Relaxed surfaces of Ba3P2O8 (R-3m)

Miller indices refer to the conventional cell with roughly a = 5.6 Å, c = 21.1 Å. A slab's termination, or an adsorbate's site, needn't be the most stable one. Unless it was free, the lattice is the bulk crystal's, which may come from another functional.

A (0001) slab (9 Ba, 24 O and 6 P atoms), relaxed in r2SCAN with the first 15 atoms held:
39
Lattice="5.6131 0 0 -2.8065 4.8611 0 0 0 35.0882" pbc="T T F"
Ba 2.807 1.62 13.146
Ba 0 3.241 14.921
O 1.263 0.729 15.453
O 4.35 0.729 15.453
O 2.807 3.402 15.453
P 0 0 15.983
O 0 0 17.519
Ba 2.807 1.62 17.544
O 0 3.241 17.569
P 0 3.241 19.105
O -1.263 2.511 19.635
O 1.263 2.511 19.635
O 0 4.7 19.635
Ba 0 0 20.167
Ba 2.807 1.62 21.943
Ba 0 0 8.036
O 2.807 0.169 8.436
O 1.55 2.346 8.436
O 4.063 2.346 8.436
P 2.807 1.62 8.974
O 2.807 1.62 10.516
Ba 0 3.241 10.49
O 0 0 10.554
P 0 0 12.097
O 0 1.46 12.613
O -1.542 4.131 12.613
O 1.542 4.131 12.613
O 0 1.781 22.475
O -1.264 3.971 22.475
O 1.264 3.971 22.475
P 0 3.241 22.992
O 0 3.241 24.534
Ba 0 0 24.598
O 2.807 1.62 24.572
P 2.807 1.62 26.114
O 1.55 0.895 26.652
O 4.063 0.895 26.652
O 2.807 3.071 26.652
Ba 0 3.241 27.053
